Relaxed structures from a DFT study of these cases:
- tricarbonyl(cycloheptatriene)molybdenum adsorbed on AlN(0001), with NH2 on three in four of the top Al atoms and NH3 on the rest
- the reaction Mo(cht)(CO)3 → Mo(cht)(CO)2* + CO (Mo(cht)(CO)3 = tricarbonyl(cycloheptatriene)molybdenum) on AlN(0001), with NH2 on three in four of the top Al atoms and NH3 on the rest
- the reaction N-H* + Mo(cht)(CO)3 → N-Mo(CO)3(cht·H)* (Mo(cht)(CO)3 = tricarbonyl(cycloheptatriene)molybdenum) on AlN(0001), with NH2 on three in four of the top Al atoms and NH3 on the rest

They can include metastable forms and reference structures, such as a clean host or a free molecule. Learned potentials proposed many of the starting structures, and made any amorphous part.

A slab (Al48C10H44MoN60O3), relaxed in r2SCAN+rVV10 with the first 57 atoms held:
166
Lattice="10.7517 0 0 -5.3759 9.3113 0 0 0 32.5" pbc="T T F"
H 1.787 0.009 6
H -0.886 1.552 6
H 1.786 3.095 6
H 7.163 3.113 6
H 4.49 4.656 6
H 1.787 6.216 6
H 7.163 6.199 6
H -0.885 7.759 6
H 1.787 9.303 6
N 7.169 0.002 7.022
N 4.48 1.552 7.023
N 9.854 1.552 7.022
N 1.793 3.106 7.022
N 7.169 3.103 7.022
N -0.896 4.656 7.023
N 4.478 4.656 7.022
N -3.583 6.209 7.023
N 1.793 6.206 7.022
N -0.897 7.76 7.023
N 4.48 7.759 7.023
N -3.583 9.31 7.023
Al 3.621 0.063 7.587
Al 0.896 1.552 7.617
Al 6.199 1.552 7.587
Al 3.62 3.04 7.587
Al -1.755 3.167 7.587
Al 0.823 4.656 7.587
Al 6.272 4.656 7.617
Al -1.755 6.144 7.587
Al 3.62 6.271 7.587
Al 0.896 7.76 7.617
Al 6.199 7.759 7.587
Al 3.621 9.248 7.587
N 3.584 0 9.482
N 8.96 0 9.482
N 0.896 1.552 9.482
N 6.272 1.552 9.482
N -1.792 3.104 9.482
N 3.584 3.104 9.482
N 0.896 4.656 9.482
N 6.272 4.656 9.482
N -1.792 6.208 9.482
N 3.584 6.208 9.482
N -4.48 7.759 9.482
N 0.896 7.759 9.482
Al 1.792 0 10.07
Al 7.168 0 10.07
Al -0.896 1.552 10.07
Al 4.48 1.552 10.07
Al 1.792 3.104 10.07
Al 7.168 3.104 10.07
Al -0.896 4.656 10.07
Al 4.48 4.656 10.07
Al -3.584 6.208 10.07
Al 1.792 6.208 10.07
Al -0.896 7.759 10.07
Al 4.48 7.759 10.07
N 1.791 0.007 11.944
N -0.891 1.552 11.949
N 7.165 6.202 11.945
N 4.481 1.552 11.959
N 1.791 3.103 11.953
N 7.161 3.104 11.952
N -0.897 4.656 11.953
N 4.482 4.653 11.95
N 1.789 6.213 11.955
N -0.888 7.762 11.951
N 4.48 7.757 11.955
N 1.792 9.307 11.95
Al 8.96 0.002 12.555
Al 6.276 1.546 12.568
Al 0.898 1.553 12.578
Al 3.583 3.106 12.573
Al 8.954 3.102 12.557
Al 0.898 4.657 12.565
Al 6.268 4.656 12.582
Al -1.795 6.214 12.555
Al 3.583 6.199 12.566
Al -4.471 7.762 12.552
Al 0.899 7.763 12.587
Al -1.796 9.308 12.563
N 8.966 0 14.439
N 8.95 3.101 14.433
N 0.889 4.663 14.449
N -1.795 6.22 14.43
N 3.587 6.198 14.449
N -4.468 7.767 14.422
N -1.8 9.307 14.443
N 6.278 1.53 14.458
N 0.894 1.556 14.455
N 3.583 3.097 14.461
N 6.265 4.657 14.459
N 0.909 7.774 14.476
Al 4.482 1.538 14.995
Al -0.91 4.661 14.978
Al 4.494 7.757 14.967
Al 1.784 0.007 15.079
Al 7.199 0.003 15.089
Al 9.854 1.547 15.053
Al 1.782 3.11 15.083
Al 7.157 3.102 15.075
Al 4.482 4.646 15.104
Al 1.798 6.213 15.074
Al 7.162 6.213 15.059
Al -0.893 7.765 15.067
N 1.818 0.104 16.928
O 7.334 0.122 16.852
N 4.46 1.478 16.945
N -0.943 1.772 16.923
N 1.652 3.132 16.915
N 7.185 3.169 16.918
N 4.478 4.506 16.945
N -1.034 4.784 16.918
N 7.026 6.238 16.901
N 1.855 6.252 16.924
N -0.845 7.689 16.918
N 4.531 7.733 16.873
H 9.053 2.457 16.978
H -0.082 2.328 17.05
H 3.559 1.041 17.229
H -1.936 4.374 17.218
H -1.021 5.798 17.164
H 5.373 7.194 17.164
H 5.224 0.933 17.337
H 4.534 2.431 17.313
H 6.33 3.595 17.27
H 7.008 5.314 17.314
H 2.585 5.672 17.32
H 3.699 7.284 17.258
H 0.028 8 17.325
H 4.584 8.648 17.349
H 1.059 0.616 17.371
H 7.266 2.306 17.446
H 1.714 3.992 17.437
H 3.655 4.132 17.395
H -0.295 4.289 17.413
H 0.996 6.051 17.418
H -3.024 6.735 17.434
H -1.567 8.177 17.433
H -3.561 8.542 17.442
H 1.946 2.382 17.522
H 4.929 5.16 17.571
C 7.723 0.156 18.119
H 1.61 7.603 18.301
N 1.796 8.465 18.823
Mo 9.413 1.267 19.116
H 7.709 5.144 19.32
C 4.773 8.914 19.499
C 0.457 1.912 19.613
O 5.217 7.846 19.761
H 2.119 8.375 19.774
O 1.545 2.187 19.931
H 5.848 3.789 20.049
C 7.936 4.326 20
H -0.855 5.027 20.21
C 6.844 3.416 20.272
C -1.582 4.286 20.535
C 6.944 2.13 20.695
H 6.007 1.585 20.785
C 8.126 1.334 20.979
C 9.413 1.867 21.301
H 7.904 0.348 21.38
C -1.168 3.344 21.625
H -0.703 1.22 21.898
H -0.124 3.527 21.884
H -1.763 3.566 22.524

A slab (Al48C9H44MoN60O2), relaxed in r2SCAN+rVV10 with the first 57 atoms held:
164
Lattice="10.7517 0 0 -5.3759 9.3113 0 0 0 32.5" pbc="T T F"
H 1.787 0.009 6
H -0.886 1.552 6
H 1.786 3.095 6
H 7.163 3.113 6
H 4.49 4.656 6
H 1.787 6.216 6
H 7.163 6.199 6
H -0.885 7.759 6
H 1.787 9.303 6
N 7.169 0.002 7.022
N 4.48 1.552 7.023
N 9.854 1.552 7.022
N 1.793 3.106 7.022
N 7.169 3.103 7.022
N -0.896 4.656 7.023
N 4.478 4.656 7.022
N -3.583 6.209 7.023
N 1.793 6.206 7.022
N -0.897 7.76 7.023
N 4.48 7.759 7.023
N -3.583 9.31 7.023
Al 3.621 0.063 7.587
Al 0.896 1.552 7.617
Al 6.199 1.552 7.587
Al 3.62 3.04 7.587
Al -1.755 3.167 7.587
Al 0.823 4.656 7.587
Al 6.272 4.656 7.617
Al -1.755 6.144 7.587
Al 3.62 6.271 7.587
Al 0.896 7.76 7.617
Al 6.199 7.759 7.587
Al 3.621 9.248 7.587
N 3.584 0 9.482
N 8.96 0 9.482
N 0.896 1.552 9.482
N 6.272 1.552 9.482
N -1.792 3.104 9.482
N 3.584 3.104 9.482
N 0.896 4.656 9.482
N 6.272 4.656 9.482
N -1.792 6.208 9.482
N 3.584 6.208 9.482
N -4.48 7.759 9.482
N 0.896 7.759 9.482
Al 1.792 0 10.07
Al 7.168 0 10.07
Al -0.896 1.552 10.07
Al 4.48 1.552 10.07
Al 1.792 3.104 10.07
Al 7.168 3.104 10.07
Al -0.896 4.656 10.07
Al 4.48 4.656 10.07
Al -3.584 6.208 10.07
Al 1.792 6.208 10.07
Al -0.896 7.759 10.07
Al 4.48 7.759 10.07
N 1.792 0.006 11.947
N 7.169 3.11 11.95
N 4.485 4.649 11.946
N 1.791 6.213 11.946
N 7.161 6.207 11.949
N 1.787 9.309 11.947
N -0.888 1.55 11.952
N 4.479 1.55 11.962
N 1.785 3.1 11.951
N -0.897 4.656 11.954
N -0.892 7.76 11.951
N 4.484 7.757 11.962
Al 8.953 0.004 12.557
Al 0.9 1.548 12.589
Al 6.28 1.556 12.564
Al 3.575 3.108 12.562
Al 8.96 3.098 12.564
Al 0.9 4.661 12.56
Al 6.271 4.656 12.583
Al -1.798 6.211 12.554
Al 3.582 6.194 12.555
Al -4.467 7.768 12.567
Al 0.898 7.76 12.582
Al -1.799 9.304 12.565
N 6.278 1.564 14.445
N -1.783 3.096 14.447
N 3.563 3.102 14.444
N 0.897 4.673 14.439
N -1.805 6.21 14.427
N 3.589 6.184 14.432
N 3.572 9.307 14.433
N 0.904 1.542 14.475
N 6.27 4.658 14.461
N -4.461 7.782 14.457
N 0.9 7.76 14.46
N -1.801 9.302 14.453
Al 4.478 7.749 14.933
Al 4.476 1.551 14.956
Al -0.899 4.663 14.973
Al 1.809 0.015 15.127
Al 7.16 0.006 15.088
Al 9.857 1.537 15.07
Al 1.767 3.116 15.076
Al 7.178 3.114 15.089
Al 4.481 4.633 15.081
Al 1.804 6.217 15.079
Al 7.164 6.21 15.072
Al -0.894 7.746 15.065
N 7.064 0.037 16.923
N 9.871 1.342 16.908
N 4.498 1.5 16.872
N 1.551 3.119 16.903
N 7.308 3.209 16.933
N 4.535 4.453 16.914
N -0.93 4.734 16.901
N 7.045 6.23 16.935
N 1.938 6.324 16.922
N -0.867 7.616 16.908
N 4.484 7.694 16.852
N 1.745 0.005 17.089
H 0.806 0.422 17.195
H 5.289 0.906 17.157
H 4.64 2.456 17.22
H -1.822 4.334 17.219
H 7.045 5.259 17.244
H -0.865 5.738 17.175
H 5.301 7.144 17.172
H 3.587 7.289 17.164
H 4.56 8.667 17.161
H 9.007 1.039 17.338
H 3.655 1.111 17.307
H -0.14 4.181 17.252
H -0.059 8.105 17.283
H -3.792 8.326 17.284
H 1.76 2.288 17.442
H 7.955 2.598 17.408
H 2.547 5.666 17.389
H -2.908 6.626 17.42
H -1.642 8.028 17.417
H 7.122 0.857 17.506
H -0.418 2.04 17.477
H 6.465 3.31 17.482
H 1.845 3.909 17.457
H 3.738 4.142 17.45
H 5.081 5.071 17.499
H 1.114 6.459 17.492
H 1.87 8.522 17.475
H 4.606 8.756 19.02
C 2.924 2.138 19.524
C -1.249 9.245 19.492
Mo 2.254 0.317 19.551
O -0.094 9.064 19.558
O 3.352 3.217 19.654
H 5.946 6.936 19.666
H -0.834 1.61 19.833
C 5.269 8.961 19.849
C 6.133 7.869 20.187
C -0.158 0.929 20.338
H -2.948 6.967 21.117
C -3.515 7.889 21.054
C 0.455 1.387 21.629
C 1.92 1.015 21.676
H 0.373 2.472 21.693
C -2.956 9.011 21.725
H 2.57 1.759 22.125
H -1.982 8.85 22.173
H -0.094 0.975 22.487

A slab (Al48H36N60), relaxed in r2SCAN+rVV10 with the first 57 atoms held:
144
Lattice="10.7517 0 0 -5.3759 9.3113 0 0 0 32.5" pbc="T T F"
H 1.787 0.009 6
H -0.886 1.552 6
H 1.786 3.095 6
H 7.163 3.113 6
H 4.49 4.656 6
H 1.787 6.216 6
H 7.163 6.199 6
H -0.885 7.759 6
H 1.787 9.303 6
N 7.169 0.002 7.022
N 4.48 1.552 7.023
N 9.854 1.552 7.022
N 1.793 3.106 7.022
N 7.169 3.103 7.022
N -0.896 4.656 7.023
N 4.478 4.656 7.022
N -3.583 6.209 7.023
N 1.793 6.206 7.022
N -0.897 7.76 7.023
N 4.48 7.759 7.023
N -3.583 9.31 7.023
Al 3.621 0.063 7.587
Al 0.896 1.552 7.617
Al 6.199 1.552 7.587
Al 3.62 3.041 7.587
Al -1.755 3.167 7.587
Al 0.823 4.656 7.587
Al 6.272 4.656 7.617
Al -1.755 6.144 7.587
Al 3.62 6.271 7.587
Al 0.896 7.76 7.617
Al 6.199 7.759 7.587
Al 3.621 9.248 7.587
N 3.584 0 9.482
N 8.96 0 9.482
N 0.896 1.552 9.482
N 6.272 1.552 9.482
N -1.792 3.104 9.482
N 3.584 3.104 9.482
N 0.896 4.656 9.482
N 6.272 4.656 9.482
N -1.792 6.207 9.482
N 3.584 6.207 9.482
N -4.48 7.759 9.482
N 0.896 7.759 9.482
Al 1.792 0 10.07
Al 7.168 0 10.07
Al -0.896 1.552 10.07
Al 4.48 1.552 10.07
Al 1.792 3.104 10.07
Al 7.168 3.104 10.07
Al -0.896 4.656 10.07
Al 4.48 4.656 10.07
Al -3.584 6.207 10.07
Al 1.792 6.207 10.07
Al -0.896 7.759 10.07
Al 4.48 7.759 10.07
N 1.79 0.008 11.948
N 1.787 3.101 11.95
N 7.168 3.107 11.948
N -0.889 7.759 11.946
N 9.858 1.545 11.952
N 4.482 1.553 11.958
N -0.893 4.653 11.954
N 4.477 4.655 11.951
N 1.795 6.214 11.952
N 7.162 6.206 11.953
N 4.477 7.759 11.955
N 1.792 9.308 11.955
Al -1.789 6.211 12.539
Al 0.892 1.555 12.584
Al 6.281 1.552 12.566
Al 3.576 3.106 12.566
Al 8.961 3.093 12.562
Al 6.263 4.649 12.564
Al 0.907 4.661 12.561
Al 3.585 6.209 12.582
Al -4.486 7.771 12.557
Al 0.9 7.76 12.585
Al -1.794 9.307 12.555
Al 3.583 9.307 12.587
N 6.28 1.564 14.448
N -1.785 3.096 14.441
N 0.904 4.671 14.442
N 6.263 4.657 14.441
N -1.795 6.207 14.42
N -4.47 7.771 14.437
N -1.791 9.302 14.433
N 0.892 1.554 14.461
N 3.567 3.095 14.45
N 3.591 6.201 14.465
N 0.891 7.758 14.465
N 3.581 9.3 14.471
Al 7.164 6.21 14.947
Al 4.482 1.547 14.973
Al -0.891 4.653 14.954
Al 1.797 0.01 15.063
Al 7.161 0.003 15.098
Al 9.85 1.536 15.104
Al 1.77 3.108 15.081
Al 7.176 3.116 15.076
Al 4.475 4.639 15.081
Al 1.805 6.221 15.092
Al 4.49 7.749 15.091
Al -0.896 7.755 15.061
N 6.974 0.032 16.942
N 1.865 0.149 16.926
N 4.491 1.482 16.905
N 9.759 1.548 16.941
N 1.584 3.192 16.924
N 7.295 3.287 16.919
N 4.516 4.43 16.927
N -0.929 4.716 16.89
N 7.138 6.172 16.889
N 1.873 6.306 16.931
N -0.953 7.647 16.932
N 4.683 7.595 16.939
H 1.041 0.675 17.213
H 5.3 0.89 17.184
H 3.597 1.065 17.213
H -0.127 4.176 17.236
H -1.801 4.271 17.209
H 7.139 5.171 17.163
H -0.891 5.705 17.196
H 6.243 6.639 17.169
H 4.603 2.431 17.275
H 7.959 2.634 17.329
H 1.785 4.094 17.338
H 3.623 4.106 17.278
H -2.802 6.619 17.314
H -0.088 8.042 17.298
H -1.658 8.263 17.323
H 7.429 0.794 17.425
H 6.427 3.304 17.44
H 2.626 5.857 17.43
H 3.797 7.415 17.399
H 5.06 8.436 17.358
H 1.921 8.472 17.355
H 9.413 0.76 17.463
H -0.33 2.078 17.489
H 1.932 2.459 17.528
H 4.767 5.242 17.478
H 1.08 6.405 17.546
H -3.543 8.622 17.492

A slab (Al48C10H44MoN60O3), relaxed in r2SCAN+rVV10 with the first 57 atoms held:
166
Lattice="10.7517 0 0 -5.3759 9.3113 0 0 0 32.5" pbc="T T F"
H 1.787 0.009 6
H -0.886 1.552 6
H 1.786 3.095 6
H 7.163 3.113 6
H 4.49 4.656 6
H 1.787 6.216 6
H 7.163 6.199 6
H -0.885 7.759 6
H 1.787 9.303 6
N 7.169 0.002 7.022
N 4.48 1.552 7.023
N 9.854 1.552 7.022
N 1.793 3.106 7.022
N 7.169 3.103 7.022
N -0.896 4.656 7.023
N 4.478 4.656 7.022
N -3.583 6.209 7.023
N 1.793 6.206 7.022
N -0.897 7.76 7.023
N 4.48 7.759 7.023
N -3.583 9.31 7.023
Al 3.621 0.063 7.587
Al 0.896 1.552 7.617
Al 6.199 1.552 7.587
Al 3.62 3.04 7.587
Al -1.755 3.167 7.587
Al 0.823 4.656 7.587
Al 6.272 4.656 7.617
Al -1.755 6.144 7.587
Al 3.62 6.271 7.587
Al 0.896 7.76 7.617
Al 6.199 7.759 7.587
Al 3.621 9.248 7.587
N 3.584 0 9.482
N 8.96 0 9.482
N 0.896 1.552 9.482
N 6.272 1.552 9.482
N -1.792 3.104 9.482
N 3.584 3.104 9.482
N 0.896 4.656 9.482
N 6.272 4.656 9.482
N -1.792 6.208 9.482
N 3.584 6.208 9.482
N -4.48 7.759 9.482
N 0.896 7.759 9.482
Al 1.792 0 10.07
Al 7.168 0 10.07
Al -0.896 1.552 10.07
Al 4.48 1.552 10.07
Al 1.792 3.104 10.07
Al 7.168 3.104 10.07
Al -0.896 4.656 10.07
Al 4.48 4.656 10.07
Al -3.584 6.208 10.07
Al 1.792 6.208 10.07
Al -0.896 7.759 10.07
Al 4.48 7.759 10.07
N 1.791 0.002 11.95
N -0.892 1.55 11.945
N 7.168 3.108 11.948
N 4.485 4.659 11.95
N 7.166 6.203 11.95
N 1.788 9.306 11.95
N 4.48 1.548 11.956
N 1.79 3.103 11.95
N -0.897 4.657 11.956
N 1.791 6.215 11.952
N -0.895 7.759 11.954
N 4.48 7.758 11.958
Al 8.956 0.003 12.559
Al 0.895 1.551 12.568
Al 6.279 1.553 12.556
Al 3.587 3.109 12.554
Al 8.961 3.098 12.559
Al 0.899 4.664 12.561
Al 6.272 4.655 12.583
Al -1.797 6.211 12.57
Al 3.581 6.204 12.576
Al -4.475 7.756 12.56
Al 0.892 7.759 12.588
Al -1.795 9.305 12.569
N 8.954 0.01 14.439
N 0.897 1.551 14.445
N 6.28 1.557 14.433
N -1.782 3.091 14.44
N 3.592 3.103 14.431
N 0.899 4.668 14.44
N -4.47 7.76 14.44
N 6.275 4.652 14.461
N -1.8 6.204 14.453
N 3.586 6.206 14.46
N 0.884 7.764 14.469
N -1.804 9.31 14.463
Al 4.486 1.553 14.971
Al 1.801 3.111 15.03
Al -0.892 4.653 14.978
Al 4.493 7.776 15.006
Al 7.163 0.003 15.066
Al 9.861 1.538 15.063
Al 7.176 3.107 15.068
Al 4.484 4.651 15.094
Al 1.8 6.219 15.104
Al 7.157 6.206 15.088
Al -0.903 7.752 15.102
Al -3.607 9.307 15.053
N 7.04 0.055 16.924
N 4.628 1.594 16.912
N 1.718 3.215 16.874
N 7.294 3.184 16.925
N 4.544 4.508 16.943
N -0.974 4.646 16.92
N 1.751 6.174 16.944
N 7.086 6.299 16.911
N -0.95 7.637 16.944
N 4.437 7.848 16.883
N 1.649 0.126 16.956
N -0.79 1.57 16.956
H 3.432 7.911 17.039
H 1.768 1.123 17.128
H 5.523 1.091 17.137
H 0.013 2.198 17.124
H 1.697 4.223 17.091
H 4.692 2.598 17.185
H -1.864 4.164 17.182
H -0.97 5.619 17.249
H 4.672 6.915 17.213
H 6.517 3.698 17.324
H -1.839 7.339 17.335
H 1.511 8.443 17.316
H 3.887 1.144 17.436
H 9.177 2.081 17.35
H 7.266 2.296 17.412
H -0.19 4.162 17.353
H 5.248 5.097 17.377
H 0.925 6.527 17.411
H -4.023 7.099 17.408
H -2.926 8.971 17.376
H 7.824 0.425 17.451
H 2.462 2.857 17.458
H 3.695 4.585 17.484
H 7.369 5.604 17.585
H 2.528 6.212 17.583
H -0.475 8.253 17.587
Mo 5.244 9.25 18.464
H 2.062 1.291 19.003
H 1.278 3.495 19.238
C 3.695 8.458 19.34
C 6.036 7.857 19.574
C 10.027 1.15 19.879
C 1.502 1.459 19.921
O 2.818 7.904 19.856
C 1.289 2.88 20.13
O 6.45 6.984 20.218
O 9.433 1.815 20.623
H -2.89 9.042 20.725
C 2.126 0.698 21.073
H 0.991 4.596 21.244
C 1.089 3.516 21.308
H 3.013 1.268 21.383
H -5.048 9.288 22.049
C 1.264 0.486 22.314
C 0.938 2.992 22.649
H -3.591 9.095 22.974
C 0.966 1.723 23.091
H 0.724 3.752 23.394
H 0.76 1.57 24.147

A slab (Al48C9H44MoN60O2), relaxed in r2SCAN+rVV10 with the first 57 atoms held:
164
Lattice="10.7517 0 0 -5.3759 9.3113 0 0 0 32.5" pbc="T T F"
H 1.787 0.009 6
H -0.886 1.552 6
H 1.786 3.095 6
H 7.163 3.113 6
H 4.49 4.656 6
H 1.787 6.216 6
H 7.163 6.199 6
H -0.885 7.759 6
H 1.787 9.303 6
N 7.169 0.002 7.022
N 4.48 1.552 7.023
N 9.854 1.552 7.022
N 1.793 3.106 7.022
N 7.169 3.103 7.022
N -0.896 4.656 7.023
N 4.478 4.656 7.022
N -3.583 6.209 7.023
N 1.793 6.206 7.022
N -0.897 7.76 7.023
N 4.48 7.759 7.023
N -3.583 9.31 7.023
Al 3.621 0.063 7.587
Al 0.896 1.552 7.617
Al 6.199 1.552 7.587
Al 3.62 3.041 7.587
Al -1.755 3.167 7.587
Al 0.823 4.656 7.587
Al 6.272 4.656 7.617
Al -1.755 6.144 7.587
Al 3.62 6.271 7.587
Al 0.896 7.76 7.617
Al 6.199 7.759 7.587
Al 3.621 9.248 7.587
N 3.584 0 9.482
N 8.96 0 9.482
N 0.896 1.552 9.482
N 6.272 1.552 9.482
N -1.792 3.104 9.482
N 3.584 3.104 9.482
N 0.896 4.656 9.482
N 6.272 4.656 9.482
N -1.792 6.207 9.482
N 3.584 6.207 9.482
N -4.48 7.759 9.482
N 0.896 7.759 9.482
Al 1.792 0 10.07
Al 7.168 0 10.07
Al -0.896 1.552 10.07
Al 4.48 1.552 10.07
Al 1.792 3.104 10.07
Al 7.168 3.104 10.07
Al -0.896 4.656 10.07
Al 4.48 4.656 10.07
Al -3.584 6.207 10.07
Al 1.792 6.207 10.07
Al -0.896 7.759 10.07
Al 4.48 7.759 10.07
N 1.79 0.005 11.947
N 7.164 -0.001 11.95
N 4.485 4.653 11.947
N 1.794 6.213 11.947
N 7.16 6.207 11.95
N -0.891 1.549 11.954
N 4.481 1.55 11.958
N 1.786 3.101 11.95
N 7.168 3.108 11.951
N -0.896 4.655 11.953
N -0.891 7.759 11.951
N 4.482 7.759 11.962
Al 8.953 0.003 12.567
Al 0.898 1.549 12.586
Al 6.279 1.555 12.568
Al 3.579 3.108 12.557
Al 8.96 3.098 12.565
Al 0.901 4.662 12.559
Al 6.271 4.655 12.583
Al -1.799 6.208 12.553
Al 3.585 6.198 12.564
Al -4.472 7.767 12.568
Al 0.9 7.76 12.579
Al -1.798 9.306 12.559
N -1.783 3.097 14.447
N 3.571 3.102 14.433
N 0.899 4.674 14.438
N -1.805 6.205 14.426
N 3.594 6.189 14.445
N -1.801 9.304 14.444
N 3.569 9.307 14.449
N 0.904 1.544 14.468
N 6.274 1.562 14.452
N 6.272 4.656 14.461
N -4.466 7.78 14.457
N 0.9 7.759 14.456
Al 4.472 1.552 14.963
Al -0.895 4.659 14.978
Al -0.896 7.745 15.042
Al 4.479 7.755 14.968
Al 1.807 0.014 15.107
Al 7.153 0.003 15.094
Al 9.855 1.54 15.079
Al 1.776 3.117 15.062
Al 7.18 3.113 15.092
Al 4.486 4.631 15.081
Al 1.804 6.217 15.081
Al 7.163 6.209 15.071
N 6.991 0.054 16.941
N 9.889 1.388 16.908
N 4.455 1.501 16.896
N 1.641 3.129 16.876
N 7.304 3.207 16.933
N 4.513 4.418 16.919
N -0.951 4.754 16.909
N 7.035 6.23 16.93
N 1.909 6.341 16.924
N -0.872 7.649 16.891
N 4.486 7.679 16.893
H 0.809 0.434 17.139
N -3.632 9.306 17.06
H 5.266 0.931 17.184
H 4.561 2.469 17.228
H -1.858 4.375 17.214
H -0.883 5.76 17.169
H 5.302 7.118 17.202
H 3.597 7.257 17.202
H -0.064 8.182 17.209
H -3.818 8.315 17.234
H 3.601 1.087 17.278
H -0.2 4.209 17.332
H 3.629 4.152 17.335
H 7.013 5.263 17.251
H -1.662 8.097 17.341
H 4.559 8.615 17.289
H 7.225 0.916 17.413
H 9.109 1.036 17.442
H 7.987 2.644 17.419
H 2.47 5.674 17.434
H -2.934 6.632 17.433
H -0.358 2.065 17.462
H 1.789 2.322 17.465
H 6.464 3.3 17.488
H 1.695 3.949 17.458
H 4.986 5.067 17.532
H 1.079 6.537 17.468
H 1.966 8.585 17.484
H -0.411 9.053 19.132
H -1.573 7.034 19.286
Mo 1.763 0.247 19.557
C 0.972 2.005 19.578
C 5.242 9.169 19.615
O 0.472 3.057 19.701
O 4.097 8.968 19.736
C -1.236 9.061 19.835
C -1.945 7.816 19.938
H 4.44 1.824 20.098
C 3.872 0.969 20.458
H -3.556 6.563 20.462
C -3.078 7.51 20.698
C 2.798 1.191 21.354
H 2.609 2.225 21.619
C -3.749 8.402 21.558
H 6.047 8.067 21.943
C 2.357 0.145 22.351
H -2.186 9.047 22.939
H 1.655 0.604 23.046

A slab (Al48C9H44MoN60O2), relaxed in r2SCAN+rVV10 with the first 57 atoms held:
164
Lattice="10.7517 0 0 -5.3759 9.3113 0 0 0 32.5" pbc="T T F"
H 1.787 0.009 6
H -0.886 1.552 6
H 1.786 3.095 6
H 7.163 3.113 6
H 4.49 4.656 6
H 1.787 6.216 6
H 7.163 6.199 6
H -0.885 7.759 6
H 1.787 9.303 6
N 7.169 0.002 7.022
N 4.48 1.552 7.023
N 9.854 1.552 7.022
N 1.793 3.106 7.022
N 7.169 3.103 7.022
N -0.896 4.656 7.023
N 4.478 4.656 7.022
N -3.583 6.209 7.023
N 1.793 6.206 7.022
N -0.897 7.76 7.023
N 4.48 7.759 7.023
N -3.583 9.31 7.023
Al 3.621 0.063 7.587
Al 0.896 1.552 7.617
Al 6.199 1.552 7.587
Al 3.62 3.04 7.587
Al -1.755 3.167 7.587
Al 0.823 4.656 7.587
Al 6.272 4.656 7.617
Al -1.755 6.144 7.587
Al 3.62 6.271 7.587
Al 0.896 7.76 7.617
Al 6.199 7.759 7.587
Al 3.621 9.248 7.587
N 3.584 0 9.482
N 8.96 0 9.482
N 0.896 1.552 9.482
N 6.272 1.552 9.482
N -1.792 3.104 9.482
N 3.584 3.104 9.482
N 0.896 4.656 9.482
N 6.272 4.656 9.482
N -1.792 6.208 9.482
N 3.584 6.208 9.482
N -4.48 7.759 9.482
N 0.896 7.759 9.482
Al 1.792 0 10.07
Al 7.168 0 10.07
Al -0.896 1.552 10.07
Al 4.48 1.552 10.07
Al 1.792 3.104 10.07
Al 7.168 3.104 10.07
Al -0.896 4.656 10.07
Al 4.48 4.656 10.07
Al -3.584 6.208 10.07
Al 1.792 6.208 10.07
Al -0.896 7.759 10.07
Al 4.48 7.759 10.07
N 1.791 0.006 11.947
N 7.169 3.107 11.948
N 4.483 4.652 11.945
N 1.792 6.215 11.948
N -0.891 7.762 11.949
N 1.788 9.309 11.95
N -0.89 1.549 11.955
N 4.479 1.549 11.961
N 1.785 3.1 11.95
N -0.896 4.654 11.953
N 7.162 6.207 11.951
N 4.482 7.759 11.96
Al 8.953 0.002 12.563
Al 0.9 1.548 12.588
Al 6.279 1.555 12.565
Al 3.577 3.108 12.559
Al 8.96 3.098 12.565
Al 0.901 4.661 12.56
Al 6.27 4.652 12.575
Al -1.793 6.212 12.551
Al 3.585 6.198 12.561
Al -4.471 7.769 12.566
Al 0.896 7.76 12.584
Al -1.799 9.304 12.566
N 6.276 1.562 14.447
N -1.784 3.097 14.448
N 3.568 3.102 14.437
N 0.901 4.674 14.438
N 6.27 4.651 14.448
N -1.795 6.211 14.423
N 3.595 6.192 14.44
N 3.57 9.305 14.444
N 0.904 1.543 14.472
N -4.466 7.782 14.455
N 0.894 7.76 14.465
N -1.803 9.3 14.455
Al 4.474 1.552 14.958
Al -0.895 4.661 14.974
Al 7.165 6.203 15.035
Al 4.48 7.755 14.964
Al 1.804 0.014 15.124
Al 7.155 0.005 15.09
Al 9.856 1.537 15.071
Al 1.775 3.116 15.071
Al 7.176 3.112 15.094
Al 4.485 4.632 15.081
Al 1.806 6.219 15.077
Al -0.897 7.747 15.075
N 7.016 0.034 16.935
N 9.891 1.358 16.904
N 4.479 1.464 16.875
N 1.596 3.131 16.89
N 7.309 3.191 16.935
N 4.54 4.469 16.906
N -0.904 4.73 16.906
N 7.095 6.199 16.887
N 1.95 6.331 16.922
N -0.877 7.64 16.936
N 4.499 7.681 16.899
N -3.64 9.296 17.083
H 0.796 0.41 17.173
H 5.271 0.864 17.156
H -1.784 4.328 17.248
H 7.11 5.222 17.184
H -0.845 5.729 17.19
H 5.307 7.105 17.185
H 3.606 7.256 17.195
H 3.621 1.071 17.272
H 4.615 2.401 17.261
H -0.111 4.183 17.261
H -2.82 6.59 17.308
H -0.049 8.126 17.274
H -3.798 8.303 17.259
H 4.587 8.621 17.289
H 9.062 1.047 17.388
H -0.402 2.077 17.446
H 8.002 2.633 17.412
H 1.857 3.936 17.439
H 2.566 5.655 17.356
H -1.642 8.101 17.42
H 7.201 0.877 17.457
H 1.778 2.316 17.464
H 6.482 3.276 17.509
H 3.786 4.101 17.465
H 5.138 5.02 17.504
H 1.127 6.436 17.501
H 1.944 8.533 17.457
H 6.538 6.778 18.939
C 3.175 1.904 19.499
O 3.906 2.824 19.528
Mo 1.931 0.461 19.579
C 0.658 1.935 19.604
H -1.971 6.957 19.602
O -0.082 2.821 19.76
C -4.058 7.401 19.814
H 4.634 7.769 19.853
C -2.672 7.585 20.14
C 5.576 7.988 20.346
C -2.115 8.519 21.029
H -1.031 8.533 21.081
C 2.59 0.242 21.735
C 1.202 0.478 21.714
C 5.52 8.708 21.662
H 4.541 9.177 21.769
H 3.231 0.985 22.198
H 0.895 1.403 22.191
H 5.627 8.001 22.496
